Relaxed structures from a DFT study of an O vacancy near the interface of amorphous Al2O3 on amorphous In3GaZn2O8

They can include metastable forms and reference structures, such as a clean host or a free molecule. Learned potentials proposed many of the starting structures, and made any amorphous part.

A reaction's end (Al52Ga10HIn30O157Zn20, charge +1), relaxed in r2SCAN:
270
Lattice="11 0 0 0 11 0 0 0 26.1985" pbc="T T T"
O 0.785 10.22 0.036
In 2.599 3.566 0.426
In 8.352 3.653 0.385
O 7.593 9.325 0.39
O 5.572 7.093 0.626
Zn 3.567 0.335 0.684
Zn 7.326 0.157 1.045
Ga 5.724 5.199 1.047
O 6.003 3.162 1.11
In 3.522 7.456 1.091
O 1.39 7.747 1.18
O 3.816 5.156 1.353
O 9.259 5.375 1.38
In 0.273 5.966 1.36
Zn 0.072 2.513 1.545
In 9.178 8.589 1.526
O 3.309 9.708 1.697
O 9.199 2.434 1.808
O 3.308 2.014 1.874
Zn 1.351 9.808 1.882
O 1.131 4.029 2.24
O 0.837 0.917 2.509
O 5.887 10.979 2.482
O 8.748 10.629 2.557
In 5.409 1.991 2.668
O 6.513 5.519 2.742
Zn 8.396 5.535 3.145
Zn 3.765 4.691 3.203
O 3.999 7.326 3.177
Ga 10.311 0.188 3.361
Ga 2.364 1.602 3.453
O 0.538 6.55 3.543
In 4.324 9.52 3.536
O 0.29 9.576 3.608
Zn 8.856 2.674 3.66
Ga 10.28 7.89 3.935
O 7.142 1.931 3.981
O 4.602 3.247 4.048
H 7.867 7.942 4.204
O 6.177 8.772 4.227
In 7.2 10.679 4.25
O 3.408 0.323 4.3
In 0.682 4.48 4.254
Zn 2.373 7.113 4.272
O 9.518 4.392 4.361
In 5.779 6.654 4.419
O 8.475 7.241 4.53
O 10.02 1.394 4.688
O 2.719 5.254 4.716
O 1.695 2.623 4.853
O 2.841 8.748 5.21
Zn 1.124 9.579 5.412
In 6.134 2.942 5.549
O 6.664 5.007 5.596
O 8.675 10.077 5.689
O 10.736 8.088 5.789
O 6.15 0.448 5.973
Zn 4.167 0.613 6.056
O 4.854 6.841 6.293
Zn 0.996 1.664 6.413
In 2.788 4.061 6.435
O 0.614 4.881 6.391
In 9.374 4.335 6.468
In 9.183 0.921 6.564
O 4.325 2.511 6.585
O 7.894 2.8 6.765
In 8.835 8.291 6.849
O 0.676 10.766 6.87
Zn 0.404 6.665 6.987
In 3.78 8.323 7.124
O 10.397 2.534 7.242
Zn 5.757 5.431 7.264
O 9.357 6.207 7.494
O 4.159 10.357 7.627
O 1.983 2.619 7.821
O 1.703 7.881 7.839
O 7.066 8.629 7.892
In 6.375 10.703 7.94
O 3.999 4.716 8.13
Ga 0.79 9.54 8.245
O 8.322 0.516 8.424
In 3.926 2.501 8.689
O 10.07 8.992 8.71
O 5.851 1.632 8.912
In 7.624 2.737 8.879
O 6.709 4.805 8.882
In 0.294 2.985 9.136
Zn 8.524 5.571 9.198
O 4.284 8.051 9.231
O 9.326 3.81 9.675
Zn 2.205 7.545 9.805
In 6.475 8.109 9.833
O 1.741 9.662 9.825
In 3.919 10.111 9.875
O 10.822 1.148 10.05
O 3.257 1.076 10.082
In 4.716 5.204 10.059
O 6.082 10.156 10.118
In 9.101 0.067 10.293
O 8.43 7.154 10.342
Ga 10.083 8.005 10.318
O 1.773 3.727 10.384
O 0.47 6.88 10.584
Zn 1.456 0.421 10.668
O 4.581 3.246 10.703
Zn 5.825 1.606 10.925
O 7.85 1.681 10.915
O 3.129 6.337 11.048
O 5.938 6.502 11.127
O 9.788 9.479 11.49
Ga 2.948 2.74 11.559
In 1.379 5.304 11.822
In 9.071 2.998 11.93
O 3.695 9.546 11.999
Zn 7.782 6.441 12.126
O 1.99 1.308 12.296
In 4.431 7.484 12.295
O 10.777 3.97 12.382
O 7.831 4.581 12.572
O 5.239 1.214 12.706
O 6.194 8.557 12.703
O 2.867 4.083 12.829
Zn 5.474 10.333 12.841
O 9.949 1.362 13.234
Ga 9.891 8.962 13.291
O 8.665 7.574 13.467
Ga 0.759 1.435 13.605
In 2.422 9.489 13.645
O 0.6 8.387 13.69
O 0.862 5.669 13.963
O 3.354 7.544 14.004
Al 10.911 4.229 14.109
Ga 5.86 2.057 14.196
O 5.638 3.897 14.255
Al 7.473 4.25 14.274
O 7.685 2.432 14.387
Zn 3.804 4.484 14.364
In 7.108 8.504 14.589
O 1.276 10.967 14.586
O 0.874 2.89 14.717
O 6.357 10.475 14.673
O 9.402 9.933 14.809
O 9.383 4.53 14.928
Al 0.735 7.093 14.908
In 9.101 1.085 15.198
O 7.242 5.733 15.341
O 3.04 9.408 15.708
O 10.188 7.261 15.817
O 5.239 1.587 15.928
O 4.029 5.782 15.895
Al 8.953 5.969 15.913
Al 3.615 7.655 15.85
O 5.598 7.703 15.946
O 1.891 6.889 16.193
Al 6.137 0.08 16.294
O 2.987 3.534 16.265
Al 9.76 8.965 16.297
Al 1.798 10.541 16.28
Al 5.745 5.875 16.4
Al 1.196 2.653 16.478
O 8.071 8.484 16.612
O 10.353 2.082 16.674
Al 2.356 5.206 16.683
O 7.819 0.419 16.795
O 2.027 1.161 16.889
Al 4.526 2.887 16.954
O 0.268 9.73 16.954
O 0.626 4.317 17.052
O 5.726 4.2 17.228
O 5.489 9.869 17.396
Al 9.768 3.578 17.453
O 8.878 5.155 17.481
Al 6.532 8.302 17.487
O 3.839 7.785 17.844
O 8.03 2.89 17.863
O 6.621 6.433 17.964
Al 7.266 4.475 18.112
O 2.584 10.279 18.221
Al 7.924 1.23 18.364
O 2.544 5.329 18.43
Al 4.085 9.432 18.357
O 4.201 2.043 18.454
Al 2.532 1.149 18.727
Al 0.828 9.642 18.695
O 1.421 2.594 18.833
Al 2.71 6.987 18.933
Al 1.121 4.394 19.091
O 6.478 0.613 19.19
O 10.179 3.511 19.245
O 1.322 8.012 19.151
O 6.85 8.59 19.237
O 10.164 9.123 19.327
O 9.335 0.908 19.397
O 0.04 5.758 19.499
O 0.797 0.23 19.594
Al 10.896 1.874 19.584
Al 7.235 6.863 19.676
O 7.518 4.772 19.87
Al 10.679 7.461 19.932
Al 5.075 1.562 19.963
Al 9.437 5.068 20.041
O 8.935 6.842 20.052
O 4.55 9.397 20.143
Al 6.404 10.021 20.308
Al 9.51 10.391 20.317
O 3.371 0.895 20.419
O 3.462 6.826 20.514
O 5.95 2.86 20.939
O 1.895 4.34 20.861
O 5.962 6.443 20.851
O 7.993 10.241 21.112
O 0.469 1.938 21.309
Al 6.154 4.691 21.281
Al 4.845 7.802 21.274
O 5.588 0.389 21.424
Al 0.99 0.223 21.516
Al 3.809 10.489 21.52
Al 2.991 5.529 21.596
O 0.186 7.448 21.636
O 2.097 9.839 21.561
O 9.768 4.727 21.761
O 10.442 10.451 21.797
O 6.189 8.803 21.955
Al 1.456 3.13 22.06
O 4.432 4.63 22.138
Al 6.509 1.717 22.251
Al 1.737 8.175 22.401
Al 0.182 5.809 22.575
O 3.673 8.303 22.582
Al 7.59 9.509 22.666
O 8.198 2.158 22.75
O 7.176 4.802 22.816
O 1.974 6.333 22.779
O 2.895 2.501 22.923
Al 8.731 3.905 22.937
O 0.704 4.074 23.278
O 4.005 10.922 23.351
O 1.141 0.493 23.46
Al 4.27 3.475 23.469
O 9.015 8.858 23.476
Al 10.469 9.954 23.47
O 5.671 2.381 23.673
O 7.082 10.968 23.672
Al 2.76 1.015 23.873
O 0.775 8.8 23.861
O 10.24 6.045 24.042
O 5.073 6.409 24.073
Al 6.625 5.741 24.244
Al 4.166 7.855 24.204
Al 8.392 1.174 24.28
Al 5.427 10.737 24.412
Al 9.356 7.433 24.54
O 9.883 0.288 24.558
O 9.268 3.687 24.621
O 5.415 9.033 24.835
Al 0.003 4.096 24.862
O 7.636 7.081 24.863
O 4.165 3.482 25.234
Al 0.593 0.76 25.284
O 2.847 8.025 25.338
O 2.427 1.201 25.559
Al 5.756 2.513 25.592
O 6.687 4.634 25.621
Al 1.065 8.509 25.646
O 7.555 1.738 25.734
O 5.196 0.752 25.831
O 0.26 2.466 25.788
Al 6.563 8.14 25.849
O 1.126 4.956 25.926
O 10.273 7.961 25.943

A reaction's end (Al52Ga10HIn30O157Zn20, charge +1), relaxed in r2SCAN:
270
Lattice="11 0 0 0 11 0 0 0 26.1985" pbc="T T T"
In 8.288 3.544 0.46
O 7.348 9.36 0.536
In 2.613 3.613 0.638
Zn 3.597 0.29 0.681
O 5.579 7.118 0.668
Zn 6.917 0.227 0.804
Ga 5.741 5.222 1.039
O 6.022 3.174 1.137
In 10.924 6.295 1.084
In 3.494 7.453 1.091
O 1.384 7.777 1.161
O 3.842 5.195 1.399
O 9.199 5.19 1.371
Zn 0.009 2.248 1.567
O 3.303 9.655 1.668
O 9.151 2.252 1.833
H 9.594 7.841 1.837
Zn 1.285 9.729 1.812
O 3.396 1.921 1.861
In 8.014 8.567 2.333
O 1.327 3.404 2.441
O 5.846 0.096 2.512
O 0.815 0.647 2.564
In 5.364 2.098 2.771
O 6.54 5.557 2.754
O 8.668 10.479 2.893
Zn 8.461 5.378 3.151
O 4.016 7.305 3.192
Zn 4.05 5.101 3.349
Ga 2.254 1.688 3.376
O 0.518 6.457 3.453
In 4.309 9.574 3.489
Ga 10.316 10.966 3.497
Zn 8.917 2.523 3.696
O 0.212 9.318 3.665
O 6.33 8.807 3.801
O 7.126 1.982 4.093
O 4.729 3.51 4.108
O 8.545 7.206 4.073
In 0.734 4.43 4.201
Zn 2.352 7.138 4.222
Ga 10.33 7.688 4.157
O 3.38 0.377 4.268
O 9.577 4.255 4.349
In 7.177 10.794 4.373
In 6.219 6.786 4.496
O 10.06 1.261 4.754
O 2.693 5.305 4.753
O 1.743 2.591 4.951
O 2.871 8.74 5.224
Zn 1.137 9.526 5.442
In 6.177 3.075 5.618
O 6.967 5.09 5.71
O 10.724 8.023 5.944
O 8.609 10.053 5.88
O 6.044 0.298 6.014
Zn 4.106 0.609 6.049
O 5.147 7.018 6.269
In 2.807 4.032 6.398
In 9.339 4.354 6.449
O 0.569 4.862 6.369
Zn 1.021 1.643 6.469
O 4.372 2.507 6.58
In 9.249 0.885 6.673
O 7.91 2.754 6.814
O 0.693 10.726 6.894
Zn 0.437 6.588 7.105
In 3.83 8.302 7.141
In 8.884 8.342 7.085
O 10.415 2.533 7.28
Zn 5.853 5.532 7.297
O 9.369 6.207 7.569
O 4.115 10.349 7.665
O 2.018 2.647 7.851
O 1.753 7.85 7.873
In 6.376 10.693 7.995
O 4.065 4.79 8.053
O 7.086 8.639 8.07
Ga 0.844 9.515 8.279
O 8.331 0.497 8.511
In 3.958 2.511 8.682
O 10.131 8.986 8.79
O 5.872 1.638 8.906
In 7.65 2.736 8.925
O 6.737 4.805 8.907
In 0.307 3.006 9.156
Zn 8.538 5.572 9.261
O 4.322 8.034 9.259
O 9.341 3.809 9.737
Zn 2.24 7.528 9.841
O 1.755 9.648 9.871
In 3.905 10.104 9.886
O 10.852 1.144 10.035
In 4.736 5.225 10.032
In 6.496 8.169 10.021
O 3.276 1.087 10.086
O 6.043 10.225 10.197
In 9.132 0.102 10.386
O 1.77 3.74 10.412
O 8.462 7.158 10.41
Ga 10.117 8.002 10.399
O 0.501 6.873 10.629
Zn 1.478 0.435 10.675
O 4.59 3.262 10.669
Zn 5.82 1.561 10.914
O 7.848 1.696 10.961
O 3.151 6.316 11.066
O 5.957 6.461 11.176
O 9.803 9.487 11.542
Ga 2.974 2.741 11.554
In 1.395 5.295 11.872
In 9.081 3.008 11.976
O 3.705 9.522 12.009
Zn 7.813 6.418 12.172
O 2.012 1.312 12.299
In 4.447 7.452 12.325
O 10.771 3.997 12.447
O 7.86 4.582 12.635
O 6.23 8.571 12.637
O 5.222 1.229 12.703
O 2.895 4.072 12.836
Zn 5.462 10.34 12.819
O 9.964 1.337 13.21
Ga 9.904 8.96 13.335
O 8.674 7.571 13.503
Ga 0.775 1.43 13.601
In 2.425 9.476 13.642
O 0.608 8.366 13.701
O 0.894 5.658 14.021
O 3.355 7.534 14.01
Ga 5.869 2.051 14.189
Al 10.926 4.23 14.178
O 5.649 3.89 14.278
Al 7.473 4.236 14.32
O 7.701 2.419 14.379
Zn 3.804 4.455 14.39
In 7.104 8.512 14.576
O 1.272 10.949 14.57
O 0.893 2.869 14.719
O 6.338 10.466 14.653
O 9.399 9.934 14.831
Al 0.742 7.096 14.942
O 9.403 4.504 15.042
In 9.125 1.08 15.193
O 7.248 5.729 15.358
O 3.058 9.412 15.697
O 10.197 7.272 15.842
O 5.249 1.586 15.919
O 4.025 5.787 15.892
Al 3.62 7.657 15.855
O 5.598 7.704 15.921
Al 8.941 6.006 15.956
O 3 3.539 16.249
O 1.903 6.913 16.22
Al 6.139 0.077 16.282
Al 9.759 8.973 16.327
Al 1.813 10.542 16.266
Al 5.736 5.877 16.398
Al 1.217 2.652 16.489
O 8.069 8.457 16.605
O 10.369 2.073 16.656
Al 2.35 5.21 16.672
O 7.825 0.408 16.769
O 2.061 1.161 16.858
Al 4.532 2.888 16.943
O 0.282 9.739 16.933
O 0.63 4.34 16.972
O 5.72 4.205 17.218
Al 9.767 3.61 17.354
O 5.491 9.864 17.376
O 8.874 5.194 17.528
Al 6.525 8.297 17.479
O 8.029 2.91 17.783
O 3.846 7.782 17.839
O 6.596 6.443 17.955
Al 7.253 4.478 18.105
O 2.591 10.285 18.201
Al 7.921 1.256 18.322
Al 4.084 9.433 18.336
O 4.204 2.061 18.443
O 2.536 5.322 18.421
Al 2.54 1.163 18.703
Al 0.836 9.657 18.673
O 1.428 2.616 18.762
Al 2.693 6.987 18.916
O 6.471 0.648 19.14
O 10.197 3.524 19.141
Al 1.099 4.405 19.075
O 1.319 8.031 19.139
O 6.835 8.597 19.225
O 9.331 0.926 19.347
O 10.147 9.135 19.26
O 0.03 5.792 19.399
O 0.796 0.254 19.541
Al 10.888 1.893 19.525
Al 7.216 6.865 19.67
O 7.498 4.78 19.852
Al 9.431 5.07 19.924
Al 10.655 7.473 19.881
Al 5.082 1.604 19.961
O 8.921 6.845 20.02
O 4.541 9.415 20.115
Al 6.391 10.055 20.269
Al 9.495 10.405 20.258
O 3.351 0.938 20.398
O 3.425 6.83 20.507
O 5.938 6.456 20.843
O 1.824 4.368 20.881
O 5.921 2.895 20.958
O 7.984 10.256 21.06
O 0.458 1.955 21.25
Al 6.147 4.703 21.298
Al 4.826 7.821 21.25
O 5.587 0.429 21.369
Al 0.987 0.238 21.469
O 2.101 9.847 21.487
Al 3.803 10.531 21.456
O 9.87 4.631 21.586
Al 2.945 5.548 21.609
O 0.144 7.45 21.592
O 10.438 10.448 21.728
O 6.159 8.842 21.944
Al 1.376 3.15 22.079
O 4.395 4.68 22.178
Al 6.533 1.743 22.29
Al 1.704 8.19 22.333
Al 0.099 5.782 22.487
O 3.632 8.264 22.556
Al 7.552 9.603 22.637
O 8.191 2.336 22.707
O 7.185 4.889 22.812
O 1.876 6.324 22.781
O 2.84 2.555 22.939
Al 8.847 4.173 22.979
O 4.008 10.943 23.268
O 1.146 0.532 23.367
O 0.63 4.061 23.36
Al 10.409 9.971 23.403
Al 4.205 3.522 23.507
O 8.956 8.891 23.465
O 7.046 0.094 23.569
O 5.611 2.436 23.68
O 9.715 5.868 23.667
Al 2.761 1.017 23.81
O 0.777 8.874 23.76
O 5.042 6.426 24.149
Al 6.598 5.762 24.248
Al 4.141 7.877 24.174
Al 8.579 1.522 24.262
Al 5.429 10.786 24.321
Al 9.264 7.374 24.404
O 9.89 0.346 24.465
O 9.319 3.42 24.649
O 5.383 9.079 24.779
O 7.581 7.118 24.892
Al 0.069 3.776 24.98
Al 0.641 0.612 25.222
O 4.078 3.468 25.292
O 2.83 7.99 25.31
O 2.465 0.965 25.494
Al 1.068 8.466 25.528
Al 5.725 2.576 25.572
O 6.664 4.612 25.597
O 10.489 7.563 25.622
O 7.513 1.776 25.685
O 5.239 0.743 25.813
Al 6.489 8.168 25.814
O 0.345 2.254 25.852
O 0.934 4.805 26.131
O 0.688 10.108 26.167

A reaction's end (Al52Ga10HIn30O157Zn20, charge +1), relaxed in r2SCAN:
270
Lattice="11 0 0 0 11 0 0 0 26.1985" pbc="T T T"
H 9.832 8.935 0.011
O 0.75 10.176 0.015
In 8.379 3.603 0.333
O 7.477 9.344 0.487
In 2.666 3.643 0.578
O 5.601 7.105 0.642
Zn 3.559 0.341 0.728
Zn 7.039 0.193 0.977
O 6.002 3.175 1.133
Ga 5.776 5.218 1.073
In 3.505 7.441 1.061
O 1.323 7.691 1.057
O 9.29 5.326 1.241
O 3.883 5.194 1.406
In 0.275 5.911 1.365
Zn 0.044 2.449 1.559
O 3.239 9.686 1.688
O 9.166 2.412 1.812
O 3.285 2.013 1.935
Zn 1.26 9.71 1.872
O 1.076 3.995 2.232
In 8.213 8.517 2.298
O 5.759 0.107 2.513
O 0.776 0.822 2.515
O 8.611 10.631 2.699
In 5.343 2.137 2.774
O 6.607 5.596 2.784
Zn 8.508 5.382 3.007
O 3.889 7.312 3.128
Ga 10.255 0.078 3.407
Zn 4.091 5.189 3.395
Ga 2.281 1.526 3.457
O 0.444 6.551 3.516
In 4.315 9.482 3.496
O 0.186 9.444 3.594
Zn 8.865 2.58 3.68
O 6.339 8.788 3.812
O 7.105 1.962 4.052
O 4.756 3.56 4.117
Ga 10.166 7.783 4.157
O 3.352 0.281 4.312
O 9.535 4.327 4.298
In 0.703 4.471 4.263
Zn 2.281 7.157 4.263
In 7.161 10.767 4.333
In 6.456 6.79 4.631
O 10.036 1.331 4.704
O 1.707 2.609 4.84
O 2.68 5.326 4.758
O 8.548 7.174 4.951
O 2.899 8.738 5.22
Zn 1.162 9.574 5.379
In 6.148 2.968 5.641
O 6.982 4.973 5.794
O 8.638 10.097 5.777
O 10.851 8.104 5.897
O 6.054 0.355 5.997
Zn 4.097 0.555 6.087
O 5.131 6.926 6.242
Zn 0.983 1.691 6.419
In 2.796 4.062 6.405
In 9.188 4.435 6.396
O 0.571 4.854 6.369
In 9.241 0.9 6.635
O 4.308 2.476 6.558
O 7.895 2.703 6.809
In 8.849 8.257 6.888
O 0.738 10.761 6.857
Zn 0.419 6.603 7.062
In 3.842 8.248 7.121
O 10.387 2.562 7.239
Zn 5.822 5.463 7.317
O 9.422 6.177 7.618
O 4.147 10.297 7.648
O 1.994 2.65 7.815
O 1.773 7.822 7.856
O 7.092 8.629 7.966
In 6.389 10.681 7.971
O 4.054 4.748 8.074
Ga 0.829 9.489 8.204
O 8.33 0.492 8.484
In 3.93 2.495 8.673
O 10.115 8.965 8.711
O 5.852 1.623 8.896
In 7.645 2.708 8.916
O 6.736 4.782 8.933
In 0.283 3.007 9.116
O 4.332 7.992 9.229
Zn 8.553 5.545 9.274
O 9.326 3.778 9.752
Zn 2.218 7.517 9.815
O 1.747 9.64 9.81
In 6.497 8.119 9.902
In 3.905 10.077 9.858
O 10.828 1.166 10.05
O 3.263 1.062 10.062
In 4.732 5.205 10.052
O 6.048 10.168 10.161
In 9.123 0.079 10.349
Ga 10.104 8.001 10.321
O 1.761 3.73 10.379
O 8.448 7.155 10.389
Zn 1.46 0.415 10.63
O 0.484 6.872 10.613
O 4.569 3.241 10.673
Zn 5.805 1.566 10.907
O 7.833 1.667 10.955
O 3.14 6.316 11.057
O 5.951 6.477 11.159
Ga 2.942 2.73 11.538
O 9.807 9.472 11.505
In 1.381 5.292 11.837
In 9.078 3.002 11.933
O 3.692 9.522 11.989
Zn 7.796 6.426 12.154
O 1.987 1.296 12.274
In 4.44 7.467 12.302
O 10.777 3.98 12.413
O 7.844 4.574 12.602
O 5.218 1.215 12.7
O 6.206 8.561 12.684
O 2.866 4.059 12.826
Zn 5.471 10.333 12.806
O 9.95 1.353 13.224
Ga 9.897 8.951 13.3
O 8.669 7.566 13.495
Ga 0.764 1.434 13.586
In 2.422 9.481 13.631
O 0.603 8.374 13.701
O 0.888 5.653 14.004
O 3.355 7.54 14.003
Al 10.915 4.226 14.137
Ga 5.859 2.046 14.186
O 5.637 3.888 14.266
Al 7.471 4.235 14.293
O 7.683 2.421 14.4
Zn 3.801 4.469 14.357
In 7.106 8.517 14.58
O 1.276 10.96 14.566
O 0.868 2.871 14.723
O 6.35 10.48 14.657
O 9.4 9.932 14.81
Al 0.739 7.091 14.925
O 9.39 4.516 14.973
In 9.113 1.084 15.193
O 7.241 5.721 15.352
O 3.048 9.412 15.7
O 10.193 7.261 15.832
Al 3.618 7.656 15.842
O 5.236 1.586 15.924
O 4.026 5.78 15.884
Al 8.947 5.98 15.924
O 5.599 7.701 15.935
O 1.898 6.903 16.21
Al 6.137 0.082 16.28
O 2.982 3.534 16.259
Al 9.758 8.966 16.297
Al 1.799 10.542 16.256
Al 5.739 5.872 16.394
Al 1.193 2.652 16.484
O 8.069 8.478 16.609
O 10.351 2.082 16.686
Al 2.356 5.208 16.668
O 7.818 0.419 16.785
O 2.029 1.158 16.875
Al 4.523 2.889 16.943
O 0.271 9.735 16.936
O 0.621 4.327 17.037
O 5.717 4.203 17.233
Al 9.762 3.596 17.431
O 5.495 9.871 17.384
O 8.875 5.176 17.5
Al 6.528 8.299 17.477
O 8.024 2.905 17.845
O 3.848 7.786 17.836
O 6.611 6.435 17.964
Al 7.26 4.486 18.111
O 2.585 10.282 18.212
Al 7.917 1.245 18.344
Al 4.084 9.437 18.333
O 4.19 2.048 18.444
O 2.542 5.329 18.418
Al 2.526 1.152 18.708
Al 0.83 9.648 18.671
O 1.416 2.603 18.802
Al 2.703 6.99 18.91
Al 1.114 4.402 19.073
O 1.321 8.02 19.136
O 6.467 0.631 19.174
O 10.175 3.523 19.233
O 6.842 8.593 19.228
O 10.159 9.128 19.296
O 9.33 0.919 19.373
O 0.037 5.768 19.483
O 0.797 0.243 19.561
Al 10.888 1.885 19.554
Al 7.231 6.866 19.671
O 7.514 4.779 19.872
Al 10.676 7.469 19.913
Al 5.063 1.577 19.951
Al 9.436 5.08 20.03
O 8.931 6.854 20.05
O 4.545 9.415 20.12
Al 6.394 10.039 20.276
Al 9.5 10.398 20.281
O 3.355 0.913 20.415
O 3.454 6.831 20.494
O 1.892 4.343 20.848
O 5.953 6.448 20.848
O 5.934 2.875 20.931
O 7.982 10.268 21.08
Al 4.839 7.817 21.234
O 0.467 1.947 21.284
Al 6.143 4.698 21.28
O 5.576 0.404 21.412
Al 0.996 0.234 21.468
O 2.099 9.848 21.534
Al 3.808 10.505 21.502
Al 2.988 5.532 21.581
O 0.193 7.457 21.613
O 10.447 10.462 21.748
O 9.767 4.75 21.76
O 6.178 8.816 21.926
Al 1.445 3.14 22.047
Al 6.482 1.741 22.248
O 4.418 4.631 22.151
Al 1.744 8.177 22.356
Al 0.183 5.826 22.585
O 3.675 8.308 22.552
Al 7.571 9.538 22.625
O 8.179 2.167 22.745
O 7.17 4.803 22.814
O 1.978 6.341 22.766
O 2.866 2.503 22.938
Al 8.733 3.91 22.924
O 0.698 4.082 23.276
O 3.99 10.932 23.34
O 1.113 0.481 23.444
O 9.005 8.892 23.41
Al 10.489 9.974 23.417
Al 4.232 3.484 23.495
O 5.637 2.387 23.678
O 7.063 10.972 23.659
O 0.793 8.809 23.817
Al 2.731 1.006 23.871
O 10.267 6.14 24.043
O 5.048 6.392 24.094
Al 6.604 5.731 24.241
Al 4.175 7.858 24.165
Al 8.379 1.159 24.258
Al 9.286 7.463 24.441
Al 5.407 10.749 24.396
O 9.86 0.258 24.539
O 9.304 3.715 24.592
O 7.598 7.11 24.811
O 5.413 9.04 24.798
Al 0.058 3.983 24.883
Al 0.583 0.717 25.286
O 4.139 3.465 25.268
O 2.876 8.048 25.312
O 2.415 1.128 25.561
Al 5.743 2.54 25.602
O 6.694 4.632 25.621
Al 1.12 8.518 25.576
O 7.532 1.762 25.691
O 0.204 2.391 25.796
O 10.177 8.112 25.838
Al 6.545 8.153 25.826
O 5.222 0.734 25.857
O 1.157 4.895 25.926
